Relaxed surfaces of AgInZn2Te4 (I-42m)

Miller indices refer to the conventional cell with roughly a = 6.3 Å, c = 12.5 Å. A slab's termination, or an adsorbate's site, needn't be the most stable one. Unless it was free, the lattice is the bulk crystal's, which may come from another functional.

A (110) slab (3 Ag, 3 In, 12 Te and 6 Zn atoms), relaxed in r2SCAN+rVV10 with the first 8 atoms held:
24
Lattice="7.6696 0 0 -2.5601 7.2297 0 0 0 25.4891" pbc="T T F"
In 0 0 11.626
Te 2.656 0.861 11.626
Ag 2.555 3.615 11.626
Te 5.184 4.439 11.626
Zn 3.835 0 13.84
Zn -1.28 3.615 13.84
Te 1.189 4.58 13.817
Te 6.304 0.965 13.863
Te 2.762 0.741 7.054
Te 5.333 4.379 7.054
In 2.939 3.343 7.811
Ag -2.185 6.964 7.836
Zn 3.785 0.039 9.357
Te 6.271 0.989 9.424
Zn 6.336 3.649 9.357
Te 1.15 4.607 9.454
Te 2.509 0.798 15.988
Te 5.195 4.598 15.988
In 2.582 3.596 16.067
Ag 7.395 0.194 16.323
Zn -0.993 3.276 17.672
Zn 1.69 7.072 17.672
Te 1.262 4.529 18.352
Te 6.291 0.974 18.712

A (102) slab (5 Ag, 5 In, 20 Te and 10 Zn atoms), relaxed in r2SCAN+rVV10:
40
Lattice="6.26 0 0 0 17.7106 0 0 0 23.4284" pbc="T T F"
Te 4.504 13.144 6.828
Te 4.67 4.195 7.011
Te 4.869 9.001 7.103
Te 4.819 17.68 7.349
Ag 3.656 6.648 7.684
Zn 3.454 10.974 7.859
Zn 3.481 2.137 7.977
In 3.513 15.345 8.042
In 6.135 4.491 9.34
Ag 5.814 13.302 9.265
Te 1.496 6.764 9.369
Zn 6.099 8.866 9.368
Te 1.366 11.09 9.407
Te 1.449 2.132 9.54
Zn 6.225 17.668 9.598
Te 1.394 15.439 9.78
Zn 3.008 6.698 11.508
Te 4.614 8.809 11.627
Ag 3.157 2.217 11.714
Te 4.611 4.558 11.716
In 2.936 11.073 11.714
Te 4.611 17.587 11.712
Te 4.614 13.336 11.802
Zn 3.008 15.447 11.92
Te 1.394 6.706 13.648
Zn 6.225 4.478 13.83
Te 1.449 2.303 13.888
Te 1.366 11.055 14.021
Zn 6.099 13.279 14.061
Te 1.496 15.381 14.059
In 6.135 17.654 14.089
Ag 5.814 8.843 14.163
In 3.513 6.8 15.386
Zn 3.481 2.298 15.451
Zn 3.454 11.171 15.569
Ag 3.656 15.497 15.744
Te 4.819 4.465 16.08
Te 4.869 13.144 16.326
Te 4.67 0.24 16.417
Te 4.504 9.001 16.6

A (001) slab (2 Ag, 2 In, 8 Te and 4 Zn atoms), relaxed in r2SCAN+rVV10:
16
Lattice="6.26 0 0 0 6.26 0 0 0 26.9266" pbc="T T F"
Te 1.79 1.452 8.581
Zn 0 3.13 8.642
Te 4.47 4.808 8.581
Ag 0 0 10.166
In 3.13 3.13 10.408
Te 4.773 1.522 11.996
Te 1.487 4.738 11.996
Zn 3.13 0 13.43
Zn 0 3.13 13.497
Te 1.643 1.608 14.931
Te 4.617 4.652 14.931
In 0 0 16.519
Ag 3.13 3.13 16.761
Zn 3.13 0 18.284
Te 4.92 1.678 18.345
Te 1.34 4.582 18.345

A (101) slab (6 Ag, 6 In, 24 Te and 12 Zn atoms), relaxed in r2SCAN+rVV10 with the first 22 atoms held:
48
Lattice="7.6696 0 0 -2.5601 11.43 0 0 0 31.1991" pbc="T T F"
Te 1.365 4.55 12.162
Te 3.92 10.265 12.162
Ag 5.115 1.142 12.8
Ag 0 6.857 12.8
Te 2.485 0.621 13.438
Te 5.04 6.336 13.438
Zn 1.28 2.856 14.2
Zn 3.835 8.571 14.2
Te 6.48 2.228 14.933
Te 1.365 7.943 14.933
In 5.115 4.571 15.6
In 0 10.286 15.6
Te 2.459 4.026 16.266
Te 5.014 9.741 16.266
Zn 6.395 0.57 16.999
Zn 1.28 6.285 16.999
Te -1.189 5.692 17.761
Te 1.365 11.407 17.761
Ag 2.56 2.284 18.399
Ag 5.115 7.999 18.399
Te -0.07 1.763 19.037
Te 2.485 7.478 19.037
Te 0.106 5.353 7.75
Te 2.266 10.668 7.662
Ag 7.266 0.012 8.105
Zn 4.131 1.222 9.114
Te 3.841 6.648 9.165
Zn -1.254 6.949 9.18
Te 1.507 1.188 9.425
In 0.117 3.638 9.836
In 2.64 9.032 9.961
Te 5.16 2.95 10.692
Te -0.062 8.676 10.719
Zn 3.786 5.203 11.363
Zn -1.308 10.883 11.438
Zn 6.521 4.023 19.832
Zn 1.276 9.692 19.77
Te 3.955 3.505 20.438
Te -1.23 9.196 20.532
In 0.007 0.17 21.342
In 2.478 5.765 21.265
Te 2.367 11.054 21.788
Te -0.092 5.005 22.033
Zn 6.062 7.101 21.989
Zn 3.247 1.674 22.087
Ag 2.925 8.862 23.077
Te 1.224 1.291 23.506
Te 4.015 6.544 23.493
